Relaxed point defects in Sc5SiS4 (I4/m)

Each is one defect in a periodic cell, named by the atoms that it adds and removes. Nearby atoms may have rearranged, and its site needn't be the most stable one. Unless it was free, the lattice is the bulk crystal's, which may come from another functional.

One interstitial He atom (HeS20Sc25Si5), relaxed in r2SCAN with the lattice free:
51
Lattice="-4.1802 -4.1816 -7.9078 -0.0062 8.3682 -5.2713 8.3725 -0.008 -5.2741" pbc="T T T"
Sc 1.723 3.353 -15.794
Si 4.199 4.173 -15.815
S 3.363 -1.666 -13.189
Si 0.008 0.018 -13.182
Sc 2.498 0.815 -13.174
S 5.026 1.645 -13.187
Sc -0.814 2.494 -13.181
S 1.665 3.346 -13.174
Sc -4.157 4.179 -13.17
Sc 4.192 4.154 -13.184
Sc 3.373 -1.719 -10.567
Sc 5.018 1.697 -10.567
S 0.84 -2.531 -10.545
S -2.51 -0.824 -10.543
S 5.847 -0.845 -10.547
Sc 0.003 0.009 -10.544
S 2.536 0.826 -10.546
Sc -3.352 1.704 -10.538
S -0.825 2.529 -10.545
Sc 1.71 3.357 -10.543
Si 4.196 4.167 -10.548
Sc -1.689 4.999 -10.541
Sc 6.685 4.973 -10.541
S 0.834 5.836 -10.545
Sc 3.347 6.593 -10.499
S 5.907 7.487 -10.497
S 3.32 -1.724 -7.954
Sc 2.415 0.839 -7.951
S 5.067 1.707 -7.955
S -1.653 -3.352 -7.897
Sc 0.801 -2.495 -7.913
Sc 5.962 -0.854 -7.948
Sc -2.492 -0.82 -7.904
Si -0.011 -0.008 -7.906
Sc -0.817 2.48 -7.913
Sc 7.585 2.48 -7.911
S 1.661 3.353 -7.906
Sc 4.193 4.197 -7.914
S -1.652 5.009 -7.904
S 6.727 5.007 -7.905
Sc 0.829 5.881 -7.907
S 3.361 6.713 -7.905
He 4.185 -0.006 -6.58
Sc -0.014 0 -5.267
S -0.823 2.522 -5.275
Sc 1.701 3.393 -5.264
S 0.839 5.846 -5.266
S 2.469 0.874 -5.224
Sc 5.03 1.77 -5.238
Si 0.016 -0.001 -2.629
Sc 2.487 0.818 -2.611

One interstitial O atom (OS32Sc40Si8), relaxed in r2SCAN with the lattice free:
81
Lattice="-8.3606 8.3606 0 0 -8.3606 -10.5668 -16.7213 -16.7213 -21.1335" pbc="T T T"
S -18.381 -20.078 -29.085
Sc -22.582 -15.899 -29.07
Sc -20.08 -14.992 -26.511
S -15.897 -19.244 -26.428
S -19.265 -17.553 -26.392
Sc -16.738 -16.724 -26.411
Sc -23.381 -13.352 -26.447
S -19.949 -14.837 -23.986
S -13.374 -18.363 -23.803
Si -16.767 -16.736 -23.769
Sc -14.253 -15.919 -23.784
Sc -17.489 -14.234 -23.796
Sc -20.915 -12.479 -23.825
S -18.389 -11.697 -23.8
Sc -24.259 -10.838 -23.791
Sc -11.737 -15.012 -21.163
Sc -15.017 -13.367 -21.155
Sc -18.427 -11.719 -21.155
Sc -21.707 -10.073 -21.163
Sc -16.658 -16.71 -21.121
S -14.182 -15.891 -21.143
S -17.579 -14.21 -21.148
S -15.865 -10.875 -21.148
S -19.262 -9.194 -21.143
Sc -16.786 -8.375 -21.121
S -13.372 -10 -18.555
Sc -9.189 -14.245 -18.498
S -15.063 -13.368 -18.518
Sc -12.543 -12.527 -18.535
S -10.008 -11.723 -18.504
Sc -15.913 -10.841 -18.499
Sc -19.223 -9.186 -18.503
Si -16.75 -8.371 -18.475
S -20.075 -6.694 -18.543
Sc -14.273 -7.54 -18.435
Si -12.551 -12.514 -15.904
Sc -10.064 -11.715 -15.881
S -7.542 -10.896 -15.876
Sc -13.365 -10.042 -15.876
Sc -11.718 -6.683 -15.876
S -17.541 -5.829 -15.876
Sc -15.019 -5.01 -15.881
S -10.873 -9.19 -15.837
S -14.21 -7.535 -15.837
S -5.135 -10.248 -13.42
Sc -12.529 -4.246 -13.258
Sc -10.831 -9.166 -13.217
Si -8.316 -8.349 -13.202
S -11.71 -6.722 -13.236
Sc -9.185 -5.886 -13.224
S -15.055 -5.027 -13.233
S -10.028 -3.325 -13.231
Sc -15.956 -2.491 -13.229
Sc -5.722 -7.619 -13.092
O -4.181 -8.362 -11.906
Sc -3.438 -6.822 -10.721
Sc -13.285 -1.542 -10.721
S -9.207 -5.849 -10.58
Sc -6.67 -4.948 -10.583
Si -12.555 -4.137 -10.61
Sc -10.053 -3.415 -10.583
S -7.516 -2.515 -10.58
S -6.067 -7.408 -10.393
S -10.656 -0.955 -10.393
Sc -4.18 -4.198 -7.968
S -5.008 -1.67 -7.976
S -11.712 1.636 -7.988
Sc -0.81 -5.884 -7.933
S -6.715 -5.001 -7.937
Sc -7.534 -2.479 -7.931
Sc -10.811 -0.824 -7.869
Si -8.333 0.007 -7.909
Sc -5.003 -1.733 -5.377
Si -4.172 -4.21 -5.337
Sc -1.703 -3.373 -5.313
Sc -8.346 0 -5.278
S -5.819 0.828 -5.258
S -9.187 2.52 -5.294
S -6.694 3.322 -2.664
Sc -2.64 -0.745 -2.525
Si -4.168 4.134 -0.044

One interstitial N atom (NS32Sc40Si8), relaxed in r2SCAN with the lattice free:
81
Lattice="-8.3384 -8.3274 0.0361 0.0363 -8.318 -10.5271 16.7926 -16.679 -21.0775" pbc="T T T"
Sc 7.668 -30.859 -28.958
S 11.823 -26.636 -28.94
Sc 6.758 -28.335 -26.288
S 9.296 -27.511 -26.316
S 10.99 -24.156 -26.318
Sc 13.464 -23.348 -26.347
N 4.959 -27.886 -25.303
Sc 5.839 -26.185 -23.964
Si 8.371 -25.048 -23.702
Sc 10.895 -24.21 -23.686
Sc 7.62 -22.535 -23.689
S 10.101 -21.672 -23.691
Sc 12.627 -20.829 -23.734
S 3.282 -26.562 -23.545
Sc 5.086 -23.31 -21.061
S 7.615 -22.5 -21.058
Si 12.621 -20.84 -21.066
S 14.267 -17.527 -21.128
Sc 16.782 -16.694 -21.091
S 2.61 -24.156 -21.024
Sc 10.134 -21.652 -21.048
Sc 6.735 -20.026 -21.05
S 9.255 -19.182 -21.049
Sc 11.797 -18.362 -21.014
Sc 5.96 -17.451 -18.479
S 13.446 -15.024 -18.457
Sc -0.719 -22.503 -18.399
S 1.748 -21.64 -18.402
Sc 4.264 -20.834 -18.441
S 6.785 -19.998 -18.411
Sc 9.263 -19.134 -18.426
S 3.434 -18.298 -18.413
Si 8.448 -16.653 -18.442
Sc 10.919 -15.837 -18.433
S 5.971 -17.309 -15.942
Sc -1.62 -19.996 -15.763
S 0.915 -19.16 -15.763
Sc 3.482 -18.378 -15.757
Sc 8.468 -16.644 -15.805
S 2.591 -15.837 -15.789
Sc 5.053 -14.894 -15.808
S 7.585 -14.137 -15.801
Sc 10.091 -13.325 -15.808
Si 12.583 -12.559 -15.846
Sc -2.428 -17.472 -13.151
S 5.074 -15.085 -13.172
S 1.726 -13.315 -13.152
Sc 4.239 -12.504 -13.17
S 6.739 -11.685 -13.16
Sc 9.188 -10.828 -13.158
S -4.93 -18.296 -13.126
Si 0.054 -16.676 -13.144
Sc 2.512 -15.797 -13.128
Sc -0.746 -14.226 -13.136
S 5.882 -9.161 -10.56
Sc 0.059 -16.665 -10.509
S -5.792 -15.829 -10.508
Sc -3.312 -14.957 -10.509
S -0.774 -14.159 -10.496
Sc 1.753 -13.315 -10.504
Si 4.231 -12.512 -10.542
Sc -1.645 -11.689 -10.455
S 0.889 -10.836 -10.506
Sc 3.418 -10.028 -10.522
S -6.659 -13.306 -7.864
Sc -4.143 -12.487 -7.871
S -1.612 -11.662 -7.858
Sc 0.868 -10.799 -7.878
Sc -2.444 -9.138 -7.891
Si 0.036 -8.326 -7.897
Sc 2.514 -7.495 -7.911
S 5.04 -6.662 -7.924
S -2.479 -9.162 -5.258
Sc 0.019 -8.331 -5.254
S -0.797 -5.808 -5.26
Sc 1.732 -4.969 -5.266
Si -4.145 -12.461 -5.237
Sc -4.959 -9.985 -5.242
S -3.341 -6.68 -2.621
Sc 0.898 -2.463 -2.621
S -1.458 -3.446 -2.492

One interstitial H atom (HS32Sc40Si8), relaxed in r2SCAN with the lattice free:
81
Lattice="-8.3441 8.3445 0.0004 -8.3444 -0.0009 -10.5244 -16.6885 -16.6904 -21.0505" pbc="T T T"
S -26.706 -11.701 -28.957
Sc -30.919 -7.546 -28.959
Sc -23.347 -13.36 -26.331
Si -20.875 -12.53 -26.327
S -24.205 -10.889 -26.348
S -27.588 -9.182 -26.349
Sc -25.053 -8.362 -26.305
Sc -28.411 -6.663 -26.324
H -25.619 -9.484 -24.54
S -20.059 -15.049 -23.696
Sc -20.88 -12.53 -23.696
Sc -24.265 -10.798 -23.714
S -21.702 -10.021 -23.695
Sc -22.554 -7.545 -23.704
Sc -25.878 -5.865 -23.7
S -26.71 -3.349 -23.694
Si -25.003 -8.263 -23.63
S -17.538 -14.184 -21.062
Sc -18.406 -11.714 -21.067
Sc -21.693 -10.056 -21.065
S -19.222 -9.188 -21.065
Sc -16.703 -8.356 -21.061
S -22.529 -7.532 -21.062
Sc -20.061 -6.665 -21.065
Sc -23.354 -5.001 -21.066
Si -20.88 -4.189 -21.063
S -24.225 -2.533 -21.066
S -15.05 -13.36 -18.435
Sc -15.889 -10.836 -18.444
Sc -19.184 -9.171 -18.442
Si -16.706 -8.359 -18.423
S -20.05 -6.701 -18.433
Sc -17.519 -5.884 -18.431
Sc -20.879 -4.186 -18.433
S -18.362 -3.357 -18.435
S -21.704 -1.67 -18.434
Sc -22.575 0.798 -18.433
Sc -13.348 -10.054 -15.802
S -14.186 -7.527 -15.807
S -17.535 -5.837 -15.806
Sc -15.01 -4.998 -15.8
Si -12.536 -4.184 -15.802
Sc -18.399 -3.362 -15.801
S -15.88 -2.532 -15.801
S -19.224 -0.839 -15.801
Sc -16.704 -0.012 -15.79
Sc -20.059 1.685 -15.803
Sc -10.832 -9.165 -13.168
S -11.698 -6.698 -13.17
S -15.051 -5.006 -13.171
Sc -12.547 -4.192 -13.169
Sc -15.891 -2.488 -13.17
S -13.344 -1.662 -13.17
Si -16.702 -0.016 -13.165
Sc -14.233 0.802 -13.17
Sc -17.512 2.453 -13.165
S -18.378 4.952 -13.16
S -9.192 -5.842 -10.535
Sc -10.058 -3.374 -10.544
Sc -13.352 -1.71 -10.54
S -10.882 -0.843 -10.541
Sc -8.366 -0.02 -10.518
S -14.188 0.813 -10.539
Sc -11.723 1.682 -10.544
Sc -15.014 3.335 -10.537
Si -12.538 4.158 -10.538
S -15.876 5.811 -10.539
S -6.707 -5.013 -7.908
Sc -7.547 -2.487 -7.905
Sc -10.838 -0.825 -7.908
Si -8.363 -0.013 -7.894
S -11.706 1.644 -7.91
Sc -9.176 2.463 -7.911
Sc -12.536 4.159 -7.908
S -13.363 6.674 -7.91
Sc -5.021 -1.708 -5.28
S -5.845 0.815 -5.277
S -9.189 2.507 -5.276
Sc -10.059 4.974 -5.271
Sc -2.447 -0.828 -2.663
S -6.709 3.35 -2.646

One interstitial B atom (BS32Sc40Si8), relaxed in r2SCAN with the lattice free:
81
Lattice="-8.3473 -8.3523 -0.0702 8.2881 -0.0298 -10.4967 16.5894 -16.7775 -21.0299" pbc="T T T"
Sc 15.767 -22.681 -28.951
S 19.91 -18.434 -28.929
Sc 13.22 -23.456 -26.301
Si 12.403 -20.97 -26.271
Sc 14.881 -20.145 -26.301
S 17.403 -19.299 -26.319
S 19.093 -15.954 -26.328
Sc 10.688 -24.329 -23.731
Sc 12.393 -20.973 -23.668
S 14.914 -20.139 -23.674
S 11.557 -18.471 -23.716
Sc 14.082 -17.61 -23.68
Si 16.557 -16.783 -23.676
Sc 15.732 -14.308 -23.671
S 18.211 -13.452 -23.652
S 10.675 -16.123 -21.207
Sc 9.927 -21.79 -21.087
S 9.041 -19.327 -21.094
Sc 11.586 -18.537 -21.085
S 14.043 -17.589 -21.037
Sc 16.574 -16.786 -21.036
S 15.702 -14.275 -21.022
Sc 14.854 -11.8 -21.011
Sc 13.04 -15.051 -20.88
B 11.348 -13.746 -19.724
Sc 10.828 -15.824 -18.587
Sc 9.113 -19.231 -18.46
Si 8.308 -16.742 -18.468
Sc 7.438 -14.284 -18.458
S 9.956 -13.331 -18.49
S 6.685 -20.078 -18.447
S 11.618 -10.063 -18.408
Sc 14.156 -9.194 -18.38
S 13.42 -15.179 -18.283
Sc 12.625 -12.518 -18.28
S 5.765 -17.581 -15.819
Sc 8.284 -16.749 -15.82
Sc 4.918 -15.058 -15.824
S 7.454 -14.239 -15.816
Sc 9.981 -13.397 -15.793
Si 4.098 -12.578 -15.812
Sc 6.575 -11.769 -15.786
S 9.108 -10.932 -15.794
Sc 11.64 -10.105 -15.767
Sc 8.273 -8.418 -15.798
S 10.792 -7.577 -15.793
Sc 2.396 -15.975 -13.252
Sc 4.073 -12.589 -13.164
Sc 9.068 -10.906 -13.159
S 3.258 -10.055 -13.194
Sc 5.785 -9.237 -13.164
Si 8.256 -8.42 -13.17
Sc 7.446 -5.935 -13.162
S 9.911 -5.059 -13.222
S 4.913 -15.105 -13.141
S 6.59 -11.768 -13.147
Sc 1.448 -13.464 -10.756
S 0.75 -10.915 -10.583
Sc 3.274 -10 -10.575
S 2.425 -7.542 -10.562
Si 4.003 -12.518 -10.477
S 5.756 -9.239 -10.521
Sc 8.253 -8.426 -10.535
Sc 4.903 -6.724 -10.523
S 7.376 -5.901 -10.53
Si 4.104 -4.239 -10.513
Sc 6.564 -3.396 -10.517
S -1.683 -11.739 -7.945
Sc 0.766 -10.834 -7.922
Si -0.013 -8.376 -7.936
Sc 2.461 -7.562 -7.929
S 4.978 -6.719 -7.885
S 1.632 -5.025 -7.92
Sc 4.149 -4.213 -7.878
Sc 5.87 -0.879 -7.852
S -2.53 -9.215 -5.294
S -0.836 -5.853 -5.288
Sc 1.684 -5.001 -5.302
Sc 3.346 -1.714 -5.259
S -3.372 -6.726 -2.658
Sc 0.791 -2.473 -2.662
